Relaxed point defects in MgSiO3 (R-3)

Each is one defect in a periodic cell, named by the atoms that it adds and removes. Nearby atoms may have rearranged, and its site needn't be the most stable one. Unless it was free, the lattice is the bulk crystal's, which may come from another functional.

N in place of one O atom (Mg38NO113Si38, atomic moments summing to 0.7 μB), relaxed in r2SCAN:
190
Lattice="7.0962 9.5597 4.5207 11.827 -1.3657 -4.5207 -4.7308 10.9254 -4.5207" pbc="T T T"
O 8.009 11.074 -8.054
O 7.934 8.007 -8.049
O 5.311 9.603 -8.036
Mg 7.088 9.562 -7.134
Mg 7.092 6.83 -6.433
Mg 4.729 10.943 -6.418
Mg 9.462 10.926 -6.434
O 8.611 4.292 -5.522
O 6.166 5.319 -5.522
O 10.895 5.32 -5.523
O 4.135 6.784 -5.522
O 8.865 6.783 -5.524
O 1.516 8.388 -5.521
O 6.248 8.389 -5.524
O 10.979 8.389 -5.525
O 3.801 9.418 -5.521
O 8.532 9.416 -5.526
O 1.768 10.88 -5.517
O 6.502 10.879 -5.518
O 11.233 10.879 -5.523
O 3.878 12.489 -5.511
O 8.612 12.482 -5.524
O 6.165 13.516 -5.51
O 10.897 13.51 -5.522
O 8.863 14.971 -5.521
Si 7.092 4.1 -4.644
Si 11.822 4.105 -4.643
Si -0.005 8.197 -4.645
Si 4.728 8.197 -4.647
Si 9.458 8.196 -4.649
Si 2.361 12.294 -4.639
Si 7.093 12.292 -4.643
Si 11.825 12.291 -4.645
Si 9.454 16.382 -4.642
Si 11.805 1.383 -4.384
Si 4.728 5.467 -4.402
Si 9.456 5.465 -4.402
Si -2.372 9.568 -4.405
Si 2.362 9.562 -4.399
Si 7.094 9.561 -4.401
Si 11.825 9.561 -4.402
Si 4.726 13.657 -4.393
Si 9.457 13.655 -4.401
Si 11.811 17.748 -4.402
O 8.001 0.147 -3.514
O 10.285 1.189 -3.466
O 7.679 2.782 -3.52
O 12.412 2.789 -3.52
O 5.653 4.246 -3.524
O 10.383 4.25 -3.523
O 3.21 5.273 -3.524
O 7.938 5.272 -3.523
O 12.669 5.274 -3.523
O 0.588 6.879 -3.523
O 5.321 6.878 -3.525
O 10.051 6.878 -3.527
O -1.445 8.345 -3.526
O 3.29 8.342 -3.523
O 8.021 8.341 -3.527
O 12.751 8.341 -3.523
O 0.841 9.368 -3.523
O 5.574 9.368 -3.524
O 10.306 9.367 -3.527
O -1.781 10.978 -3.528
O 2.954 10.973 -3.519
O 7.687 10.973 -3.523
O 12.418 10.973 -3.523
O 0.925 12.44 -3.519
O 5.655 12.437 -3.519
O 10.387 12.436 -3.525
O -1.521 13.464 -3.518
O 3.208 13.465 -3.512
O 7.939 13.462 -3.521
O 12.672 13.464 -3.522
O 5.318 15.071 -3.518
O 10.048 15.064 -3.521
O 14.783 15.072 -3.524
O 8.016 16.531 -3.522
O 12.749 16.534 -3.526
O 10.299 17.549 -3.513
Mg 4.726 2.733 -2.611
Mg 9.45 2.745 -2.601
Mg 14.189 2.734 -2.616
Mg -2.368 6.831 -2.616
Mg 2.361 6.833 -2.616
Mg 7.093 6.831 -2.618
Mg 11.822 6.827 -2.615
Mg -0.006 10.929 -2.618
Mg 4.728 10.925 -2.613
Mg 9.46 10.925 -2.621
Mg 14.19 10.922 -2.613
Mg 2.363 15.024 -2.612
Mg 7.092 15.021 -2.614
Mg 11.823 15.024 -2.616
Mg 9.455 19.113 -2.609
Mg 4.728 0.005 -1.909
Mg 2.377 4.113 -1.908
Mg 7.089 4.1 -1.908
Mg 11.822 4.096 -1.908
Mg -0.003 8.197 -1.912
Mg 4.728 8.195 -1.911
Mg 9.461 8.19 -1.916
Mg 14.175 8.19 -1.91
Mg 2.365 12.291 -1.905
Mg 7.095 12.291 -1.911
Mg 11.823 12.294 -1.912
Mg 16.554 12.292 -1.91
Mg -0.002 16.387 -1.91
Mg 4.726 16.39 -1.907
Mg 9.458 16.387 -1.909
O 3.889 1.562 -0.998
O 1.469 2.619 -0.993
O 6.168 2.588 -0.997
O -0.604 4.053 -1.001
O 4.142 4.054 -0.999
O 8.863 4.05 -0.998
O 15.704 5.643 -0.996
O 1.513 5.661 -1.001
O 6.248 5.658 -1.001
O 10.975 5.654 -1.001
O 3.8 6.683 -1.003
O 8.532 6.679 -1.005
O 13.258 6.676 -1
O 1.77 8.15 -1.002
O 6.506 8.144 -1.013
O 11.232 8.146 -1.003
O 15.915 8.124 -0.975
O 3.882 9.755 -1.003
O 8.618 9.751 -1.019
O 13.342 9.756 -1
O 1.437 10.78 -1
O 6.167 10.779 -1.009
O 10.899 10.779 -1.007
O 15.624 10.78 -0.994
O 4.14 12.244 -0.991
O 8.869 12.246 -1.006
O 13.595 12.247 -1.001
O 6.251 13.848 -0.996
O 1.519 13.85 -0.999
O 10.979 13.853 -1.003
O 3.804 14.875 -0.995
O 8.532 14.877 -1.002
O 1.771 16.341 -1.002
O 6.499 16.342 -1
O 3.878 17.953 -1.007
O 6.166 18.976 -1.004
Si 2.36 1.38 -0.136
Si 4.729 5.466 -0.123
Si 9.457 5.462 -0.123
Si 16.517 9.547 -0.095
Si 2.364 9.56 -0.124
Si 7.098 9.558 -0.146
Si 11.823 9.559 -0.125
Si 4.734 13.655 -0.118
Si 9.462 13.658 -0.127
Si 2.359 17.758 -0.127
Si 4.729 2.734 0.124
Si 2.361 6.831 0.12
Si 7.094 6.826 0.115
Si 11.823 6.826 0.12
Si 4.734 10.922 0.123
Si 9.465 10.925 0.11
Si 14.179 10.932 0.125
Si 2.365 15.023 0.122
Si 7.095 15.024 0.122
O 5.321 4.148 1.001
O 3.29 5.611 0.996
O 8.02 5.61 0.997
O 5.574 6.641 0.996
O 10.304 6.634 0.997
O 2.952 8.241 0.997
O 7.697 8.239 0.982
O 12.416 8.241 0.997
O 5.656 9.687 0.976
O 10.387 9.706 0.991
O 3.213 10.729 1.001
O 7.948 10.725 0.976
O 12.664 10.736 0.997
O 5.339 12.328 1.012
O 10.053 12.339 0.993
O 3.295 13.801 1.002
O 8.028 13.81 0.998
O 5.575 14.829 1
Mg 4.717 8.197 1.914
Mg 9.471 8.193 1.901
Mg 7.15 12.285 1.901
Mg 7.11 9.521 2.549
O 6.158 8.049 3.514
O 8.867 9.519 3.508
N 6.246 11.091 3.538

One interstitial H atom (HMg14O42Si14, net moment 1 μB), relaxed in r2SCAN with the lattice free:
71
Lattice="4.7385 5.4715 4.5252 7.1077 -1.3679 -4.5253 -2.3692 6.8394 -4.5252" pbc="T T T"
Mg 4.761 5.464 -7.151
Mg 4.763 2.728 -6.432
Mg 2.397 6.84 -6.429
Mg 7.13 6.834 -6.432
O 6.543 2.684 -5.531
O 3.914 4.29 -5.527
O 1.465 5.324 -5.522
O 6.202 5.315 -5.531
O 4.173 6.779 -5.529
O 6.282 8.399 -5.528
Si 7.132 4.098 -4.658
Si 2.394 4.104 -4.647
Si 4.763 8.19 -4.649
Si 7.137 1.365 -4.411
Si 0.024 5.465 -4.4
Si 4.762 5.459 -4.411
Si 7.142 9.563 -4.408
O 8.059 0.142 -3.531
O 5.621 1.17 -3.535
O 2.983 2.784 -3.528
O 7.73 2.779 -3.536
O 0.954 4.248 -3.526
O 5.691 4.239 -3.536
O -1.495 5.269 -3.526
O 3.242 5.273 -3.531
O 7.975 5.275 -3.536
O 0.613 6.879 -3.526
O 5.352 6.87 -3.535
O 8.069 8.347 -3.528
O 3.325 8.352 -3.53
O 5.635 9.339 -3.506
O 7.72 10.984 -3.53
Mg 4.759 2.723 -2.629
Mg 2.393 6.835 -2.625
Mg 7.128 6.84 -2.629
Mg 4.763 10.937 -2.596
Mg 2.395 4.099 -1.907
Mg 7.132 4.098 -1.936
Mg 4.766 8.195 -1.904
O 1.795 -0.055 -0.997
O 3.905 1.554 -0.997
O 6.184 2.543 -1.026
O 1.466 2.582 -1.002
O 4.174 4.05 -1.003
O 8.952 4.054 -1.026
O 1.543 5.662 -1.006
O 6.26 5.695 -1.026
O 11.028 5.666 -1.004
O 3.825 6.688 -1.004
O 8.57 6.683 -1.003
O 1.8 8.156 -1.002
O 6.543 8.164 -0.997
O 3.92 9.76 -0.997
O 1.471 10.782 -0.997
Si 2.388 1.359 -0.121
Si 4.753 5.471 -0.124
Si 9.511 5.471 -0.124
Si 2.398 9.566 -0.121
H 7.132 4.098 -0.004
Si 4.753 2.724 0.117
Si 2.388 6.837 0.114
Si 7.132 6.845 0.117
O 3.236 2.529 0.997
O 5.312 4.141 1.019
O 3.315 5.621 0.99
O 8.08 5.652 1.019
O 5.612 6.635 0.996
O 2.987 8.246 0.994
Mg 2.401 4.098 1.896
Mg 4.764 8.2 1.9
Mg 4.755 5.465 2.622

One interstitial Co atom (CoMg14O42Si14, net moment 1 μB), relaxed in r2SCAN with the lattice free:
71
Lattice="4.7794 5.4971 4.5354 7.1756 -1.3737 -4.5429 -2.4044 6.9193 -4.5771" pbc="T T T"
Mg 4.858 5.593 -7.248
Mg 4.837 2.738 -6.496
Mg 7.211 6.984 -6.472
Co 2.537 4.666 -6.352
O 4.294 4.411 -5.707
O 1.145 5.745 -5.742
O 6.591 2.772 -5.557
O 4.186 6.906 -5.561
O 6.273 8.52 -5.58
O 6.358 5.513 -5.501
Si 7.177 4.215 -4.676
Si 4.745 8.305 -4.685
Si 2.281 3.975 -4.465
Si 4.811 5.549 -4.487
Si -0.091 5.634 -4.535
Si 7.144 9.67 -4.524
Si 7.136 1.451 -4.43
O 7.795 11.093 -3.677
O 5.593 1.239 -3.559
O 5.741 4.343 -3.563
O 0.874 4.355 -3.594
O 3.27 5.248 -3.562
O -1.563 5.352 -3.61
O 0.52 7.006 -3.578
O 3.275 8.437 -3.58
O 8.071 8.451 -3.575
O 5.605 9.511 -3.589
O 8.073 0.256 -3.524
O 2.927 2.739 -3.501
O 7.743 2.856 -3.548
O 8.057 5.348 -3.539
O 5.333 6.984 -3.549
Mg 4.758 2.853 -2.663
Mg 2.35 6.862 -2.716
Mg 7.129 6.896 -2.655
Mg 4.788 0.179 -1.899
Mg 7.167 4.107 -1.928
Mg 4.704 8.273 -1.923
Mg 2.38 4.174 -1.8
O 3.869 9.888 -1.071
O 1.399 10.863 -1.067
O 3.852 1.635 -0.996
O 6.192 2.598 -1.001
O 1.409 2.664 -1
O 4.158 4.088 -1.006
O 8.964 4.096 -1.048
O 6.287 5.588 -0.972
O 1.528 5.748 -1.017
O 11.052 5.772 -1.028
O 3.823 6.726 -1.008
O 8.58 6.748 -1.034
O 1.807 8.244 -1.023
O 1.588 0.069 -0.931
O 6.399 7.995 -0.93
Si 9.534 5.535 -0.163
Si 2.375 9.675 -0.167
Si 2.315 1.427 -0.11
Si 4.744 5.49 -0.118
Si 4.737 2.747 0.121
Si 7.109 6.781 0.089
Si 2.386 6.918 0.099
O 8.104 5.642 0.948
O 3.207 2.579 1.006
O 5.299 4.154 1.006
O 3.295 5.67 0.986
O 5.609 6.618 1.032
O 2.992 8.344 0.97
Mg 7.078 4.185 1.841
Mg 2.349 4.15 1.869
Mg 4.785 8.261 1.88
Mg 4.675 5.527 2.634

One interstitial N atom (Mg14NO42Si14, net moment 1 μB), relaxed in r2SCAN with the lattice free:
71
Lattice="4.737 5.4358 4.549 7.1225 -1.3422 -4.5869 -2.3817 6.8926 -4.6534" pbc="T T T"
Mg 4.689 5.545 -7.284
Mg 7.105 6.884 -6.571
Mg 4.762 2.793 -6.543
O 1.619 5.462 -6.539
O 6.238 8.439 -5.707
O 6.53 2.743 -5.61
O 6.175 5.373 -5.622
O 4.12 6.82 -5.642
O 3.916 4.299 -5.543
N 1.476 5.29 -5.271
Si 4.727 8.257 -4.79
Si 7.119 4.155 -4.739
Si 2.47 4.042 -4.559
Si 7.103 9.628 -4.614
Si 7.116 1.415 -4.501
Si 4.756 5.508 -4.493
Si -0.07 5.493 -4.384
O 7.784 11.072 -3.874
O 5.579 1.261 -3.652
O 3.276 8.396 -3.665
O 8.005 8.417 -3.682
O 5.55 9.443 -3.75
O 8.001 0.175 -3.586
O 2.98 2.744 -3.552
O 7.715 2.819 -3.614
O 5.707 4.309 -3.602
O -1.582 5.319 -3.573
O 7.965 5.322 -3.633
O 0.525 6.939 -3.552
O 5.328 6.946 -3.643
O 3.295 5.259 -3.5
O 0.906 4.249 -3.434
Mg 4.747 2.857 -2.683
Mg 2.361 6.856 -2.706
Mg 7.117 6.882 -2.739
Mg 4.856 0.25 -2.087
Mg 7.111 4.105 -1.986
Mg 4.737 8.251 -1.985
Mg 2.311 4.104 -1.872
O 6.146 2.559 -1.056
O 8.889 4.046 -1.128
O 6.231 5.653 -1.073
O 10.997 5.703 -1.118
O 8.541 6.702 -1.131
O 1.766 8.167 -1.069
O 1.427 10.773 -1.132
O 1.77 -0.077 -0.955
O 3.86 1.539 -0.993
O 1.429 2.566 -0.999
O 4.119 4.045 -1.034
O 1.512 5.692 -1.033
O 3.81 6.713 -1.04
O 6.517 8.159 -1.014
O 3.884 9.771 -1.019
Si 9.481 5.47 -0.26
Si 4.713 5.47 -0.161
Si 2.334 9.576 -0.193
Si 2.336 1.343 -0.096
Si 7.096 6.804 0.019
Si 4.706 2.704 0.095
Si 2.359 6.852 0.07
O 8.047 5.622 0.841
O 3.197 2.522 0.993
O 5.283 4.13 0.961
O 3.287 5.626 0.956
O 5.602 6.6 0.961
O 2.927 8.268 0.952
Mg 7.048 4.174 1.756
Mg 2.361 4.089 1.879
Mg 4.708 8.145 1.876
Mg 4.73 5.43 2.656

One interstitial Cu atom (CuMg14O42Si14), relaxed in r2SCAN with the lattice free:
71
Lattice="4.7531 5.494 4.6086 7.1308 -1.3667 -4.6178 -2.3654 6.8563 -4.6068" pbc="T T T"
Mg 4.814 5.555 -7.334
Mg 4.804 2.745 -6.542
Mg 2.377 6.93 -6.491
Mg 7.154 6.866 -6.536
O 6.239 8.418 -5.695
O 6.542 2.742 -5.609
O 6.192 5.353 -5.59
O 4.153 6.78 -5.567
O 3.972 4.172 -5.354
O 1.446 5.412 -5.422
Si 7.142 4.143 -4.714
Si 4.735 8.222 -4.734
Si 7.128 9.592 -4.702
Si 7.111 1.41 -4.523
Si 2.362 4.091 -4.526
Si -0.027 5.496 -4.443
Si 4.766 5.484 -4.428
O 8.021 8.316 -3.748
O 5.583 9.444 -3.708
O 8.037 0.198 -3.626
O 5.592 1.183 -3.64
O 7.711 2.805 -3.617
O -1.561 5.279 -3.613
O 8.007 5.309 -3.62
O 5.354 6.927 -3.575
O 3.3 8.373 -3.6
O 2.92 2.739 -3.499
O 0.907 4.265 -3.5
O 5.731 4.305 -3.532
O 3.236 5.281 -3.484
O 0.527 6.923 -3.538
Mg 4.746 2.763 -2.693
Mg 7.147 6.829 -2.68
Mg 2.348 6.86 -2.665
Cu 7.353 9.915 -2.301
Mg 7.09 4.092 -1.942
Mg 4.73 8.205 -1.922
Mg 2.366 4.119 -1.847
O 8.89 4.076 -1.141
O 11.013 5.771 -1.104
O 1.445 10.753 -1.13
O 1.751 -0.04 -0.984
O 3.86 1.57 -0.988
O 1.428 2.603 -1.001
O 6.151 2.555 -1.038
O 4.157 4.062 -0.997
O 1.526 5.69 -0.993
O 6.278 5.675 -0.997
O 3.835 6.695 -0.992
O 8.548 6.738 -1.026
O 1.823 8.16 -1.044
O 3.926 9.803 -1.002
O 6.482 8.186 -0.904
Si 9.508 5.51 -0.2
Si 2.383 9.579 -0.157
Si 2.342 1.383 -0.103
Si 4.756 5.471 -0.107
Si 4.732 2.734 0.114
Si 7.116 6.836 0.137
Si 2.393 6.856 0.111
O 10.255 4.173 0.671
O 3.212 2.546 1.002
O 5.339 4.141 0.996
O 3.314 5.635 1.002
O 8.089 5.606 0.972
O 5.61 6.616 1.036
O 2.976 8.282 0.988
Mg 2.359 4.121 1.847
Mg 7.097 4.137 1.924
Mg 4.761 8.201 1.93
Mg 4.721 5.496 2.683

One interstitial B atom (BMg14O42Si14, net moment 1 μB), relaxed in r2SCAN with the lattice free:
71
Lattice="4.756 5.4918 4.6032 7.134 -1.3729 -4.6032 -2.378 6.8647 -4.6032" pbc="T T T"
Mg 4.727 5.486 -7.328
Mg 4.755 2.766 -6.562
Mg 2.363 6.848 -6.562
Mg 7.107 6.841 -6.554
O 3.851 4.393 -5.811
O 1.406 5.251 -5.811
O 6.296 8.433 -5.659
O 6.524 2.673 -5.59
O 6.17 5.325 -5.644
O 4.157 6.852 -5.638
B 2.381 4.116 -5.438
Si 7.081 4.124 -4.729
Si 4.788 8.237 -4.748
Si 7.113 1.318 -4.472
Si -0.032 5.463 -4.548
Si 4.753 5.533 -4.548
Si 7.137 9.608 -4.518
O 7.803 2.772 -3.666
O -1.582 5.337 -3.681
O 5.419 6.938 -3.681
O 8.067 8.395 -3.653
O 5.621 9.409 -3.653
O 7.722 11.02 -3.653
O 8.082 0.119 -3.574
O 5.618 1.153 -3.586
Si 2.381 4.116 -3.563
O 5.674 4.238 -3.647
O 7.958 5.297 -3.574
O 0.628 6.907 -3.647
O 3.329 8.402 -3.585
O 3.022 2.52 -3.461
O 0.677 4.36 -3.461
O 3.443 5.47 -3.461
Mg 7.15 6.892 -2.725
Mg -0.013 2.74 -2.613
Mg 4.769 2.732 -2.613
Mg 9.515 2.743 -2.576
Mg 2.386 6.877 -2.613
Mg 7.133 4.152 -1.951
Mg 4.78 8.227 -1.958
O 6.641 8.197 -1.208
O 8.917 4.059 -1.056
O 1.441 10.841 -1.056
O 1.817 -0.071 -1.041
O 3.937 1.561 -0.987
O 1.396 2.48 -0.994
O 6.238 2.603 -1.011
O 4.291 4.082 -0.994
O 6.289 5.722 -1.041
O 11.031 5.651 -1.011
O 1.455 5.788 -0.994
O 3.815 6.741 -0.987
O 8.617 6.702 -1.035
O 1.763 8.214 -1.011
O 3.879 9.779 -1.035
Mg 2.381 4.116 -0.891
Si 2.402 1.319 -0.126
Si 4.793 5.533 -0.126
Si 9.502 5.463 -0.144
Si 2.364 9.632 -0.144
Si 4.816 2.75 0.131
Si 7.177 6.846 0.056
Si 2.347 6.909 0.131
O 3.212 2.62 0.937
O 3.261 5.585 0.937
O 8.061 5.566 0.922
O 5.37 4.188 1.029
O 5.596 6.695 0.957
O 2.951 8.286 1.018
Mg 7.156 4.09 1.878
Mg 4.792 5.474 2.653

One interstitial Fe atom (FeMg14O42Si14, net moment 2 μB), relaxed in r2SCAN with the lattice free:
71
Lattice="4.7348 5.4741 4.634 7.1057 -1.3656 -4.641 -2.3551 6.8179 -4.6173" pbc="T T T"
Mg 4.752 5.489 -7.401
Mg 7.101 6.801 -6.578
Mg 4.762 2.802 -6.545
Mg 2.397 6.818 -6.504
O 6.216 8.371 -5.74
O 6.504 2.703 -5.628
O 6.144 5.297 -5.615
O 4.141 6.764 -5.543
O 1.491 5.333 -5.44
O 3.892 4.181 -5.319
Si 7.108 9.541 -4.767
Si 7.102 4.108 -4.731
Si 4.74 8.189 -4.736
Si 7.092 1.372 -4.541
Si 2.358 4.079 -4.486
Si 0.002 5.453 -4.482
Si 4.736 5.465 -4.428
O 7.984 8.302 -3.827
O 8.021 0.161 -3.652
O -1.531 5.257 -3.674
O 5.614 9.409 -3.731
O 5.585 1.131 -3.642
O 7.681 2.774 -3.641
O 7.963 5.284 -3.638
O 0.558 6.872 -3.573
O 5.365 6.897 -3.575
O 3.321 8.353 -3.593
O 2.916 2.717 -3.48
O 0.899 4.242 -3.496
O 5.694 4.263 -3.549
O 3.223 5.271 -3.438
Mg 4.74 2.707 -2.68
Mg 7.168 6.834 -2.695
Mg 2.352 6.854 -2.653
Fe 7.395 9.745 -2.308
Mg 7.057 4.097 -1.965
Mg 4.752 8.155 -1.919
Mg 2.365 4.103 -1.835
O 8.857 4.068 -1.18
O 1.457 10.722 -1.165
O 10.982 5.705 -1.082
O 1.792 -0.052 -1.019
O 3.884 1.546 -0.995
O 1.43 2.579 -1.001
O 6.154 2.563 -1.028
O 4.153 4.047 -0.992
O 1.509 5.663 -0.985
O 6.258 5.678 -1.002
O 3.819 6.677 -0.991
O 8.535 6.722 -1.012
O 1.803 8.129 -1.049
O 3.935 9.744 -1.018
O 6.485 8.186 -0.879
Si 9.466 5.467 -0.193
Si 2.383 9.548 -0.168
Si 2.362 1.364 -0.114
Si 4.743 5.461 -0.107
Si 4.736 2.729 0.114
Si 2.373 6.831 0.112
Si 7.1 6.82 0.146
O 10.142 4.101 0.688
O 3.213 2.53 0.992
O 5.337 4.139 0.998
O 3.302 5.618 0.999
O 8.052 5.577 0.971
O 5.586 6.611 1.036
O 2.946 8.254 0.993
Mg 2.358 4.104 1.839
Mg 7.099 4.098 1.92
Mg 4.712 8.176 1.962
Mg 4.74 5.474 2.667

One interstitial F atom (FMg14O42Si14, net moment 1 μB), relaxed in r2SCAN with the lattice free:
71
Lattice="4.7402 5.469 4.6119 7.0902 -1.3768 -4.5796 -2.3843 6.8371 -4.5981" pbc="T T T"
Mg 4.679 5.496 -7.266
Mg 4.71 2.759 -6.529
O 6.234 8.375 -5.706
O 6.485 2.7 -5.605
O 6.144 5.313 -5.598
O 4.099 6.763 -5.623
O 3.856 4.289 -5.532
O 1.624 5.605 -5.028
Si 4.7 8.185 -4.795
Si 7.089 4.101 -4.718
Si 2.405 4.065 -4.556
Si 7.08 9.561 -4.579
Si 7.072 1.373 -4.503
Si 4.738 5.456 -4.457
Si -0.046 5.485 -4.372
O 5.497 9.355 -3.791
O 7.773 10.986 -3.793
O 7.978 0.149 -3.615
O 5.551 1.165 -3.634
O 2.955 2.73 -3.556
O 7.683 2.777 -3.617
O 5.676 4.245 -3.583
O -1.573 5.28 -3.58
O 7.937 5.282 -3.607
O 5.318 6.888 -3.622
O 3.258 8.344 -3.631
O 7.979 8.361 -3.632
O 0.897 4.214 -3.484
O 0.493 6.914 -3.481
O 3.294 5.211 -3.444
Mg 4.735 2.734 -2.674
Mg 2.365 6.828 -2.676
Mg 7.098 6.836 -2.689
F 6.311 10.456 -2.143
Mg 4.683 0.003 -1.978
Mg 7.08 4.097 -1.962
Mg 4.748 8.234 -1.96
Mg 2.341 4.095 -1.872
Mg 0.007 8.195 -1.941
O 6.129 2.559 -1.078
O 8.872 4.052 -1.101
O 10.972 5.696 -1.068
O 1.457 10.755 -1.081
O 1.812 -0.071 -0.985
O 3.852 1.547 -1.015
O 1.423 2.573 -1.026
O 4.127 4.05 -1.021
O 1.515 5.684 -1.023
O 6.233 5.677 -1.032
O 3.815 6.711 -1.014
O 8.518 6.702 -1.041
O 1.797 8.17 -1.034
O 3.955 9.792 -0.964
O 6.489 8.205 -0.937
Si 9.468 5.458 -0.18
Si 2.337 1.374 -0.113
Si 4.712 5.47 -0.137
Si 2.362 9.572 -0.135
Si 4.706 2.713 0.078
Si 7.09 6.826 0.098
Si 2.366 6.851 0.094
O 8.021 5.599 0.939
O 3.195 2.539 0.974
O 5.28 4.132 0.969
O 3.286 5.629 0.976
O 5.587 6.606 1.011
O 2.939 8.267 0.991
Mg 7.015 4.097 1.777
Mg 2.362 4.1 1.875
Mg 4.706 8.161 1.934
Mg 4.749 5.472 2.675

One interstitial S atom (Mg14O42SSi14), relaxed in r2SCAN with the lattice free:
71
Lattice="4.7931 5.4872 4.538 7.2529 -1.3374 -4.6455 -2.3514 6.8683 -4.5964" pbc="T T T"
Mg 5.018 5.586 -7.321
Mg 4.912 2.794 -6.589
Mg 7.328 6.964 -6.55
Mg 2.438 6.891 -6.54
O 6.687 2.8 -5.661
O 6.344 5.409 -5.661
O 4.28 6.799 -5.708
O 3.997 4.318 -5.608
O 6.388 8.522 -5.571
O 1.583 5.508 -5.325
Si 7.293 4.199 -4.784
Si 4.733 8.193 -4.782
Si 7.544 9.675 -4.799
Si 7.255 1.472 -4.56
Si 2.48 4.151 -4.643
Si 4.874 5.491 -4.52
Si 0.084 5.519 -4.405
O 3.161 8.21 -3.838
O 8.416 8.356 -3.831
O 8.191 0.274 -3.66
O 5.719 1.278 -3.698
O 7.864 2.873 -3.657
O 8.167 5.377 -3.706
O 5.435 6.935 -3.663
O 3.059 2.802 -3.592
O 5.851 4.324 -3.647
O -1.449 5.296 -3.575
O 3.393 5.274 -3.563
O 1.021 4.287 -3.497
O 0.55 6.976 -3.533
O 5.006 9.312 -3.433
S 6.513 9.885 -3.07
Mg 7.294 6.953 -2.811
Mg 0.085 2.75 -2.675
Mg 4.859 2.811 -2.745
Mg 2.381 6.807 -2.74
Mg 7.274 4.117 -1.978
Mg 2.441 4.101 -1.926
Mg 4.792 8.16 -1.846
O 9.16 4.135 -1.193
O 11.199 5.838 -1.2
O 1.591 10.77 -1.22
O 3.846 1.591 -1.106
O 6.24 2.574 -1.109
O 4.231 4.062 -1.086
O 6.394 5.677 -1.06
O 3.908 6.647 -1.056
O 8.7 6.769 -1.146
O 1.942 8.17 -1.11
O 1.766 -0.024 -0.994
O 1.447 2.631 -1.03
O 1.58 5.688 -1.031
O 6.603 8.189 -0.975
O 4.069 9.821 -1.012
Si 9.713 5.585 -0.272
Si 4.85 5.453 -0.18
Si 2.568 9.559 -0.185
Si 2.362 1.408 -0.135
Si 4.743 2.701 0.013
Si 7.257 6.88 0.03
Si 2.461 6.851 0.053
O 10.585 4.295 0.675
O 3.231 2.578 0.928
O 5.349 4.131 0.915
O 8.242 5.692 0.873
O 3.132 8.245 0.909
O 3.383 5.648 0.951
O 5.737 6.604 0.978
Mg 2.412 4.158 1.758
Mg 7.015 4.384 1.868
Mg 4.735 5.566 2.617
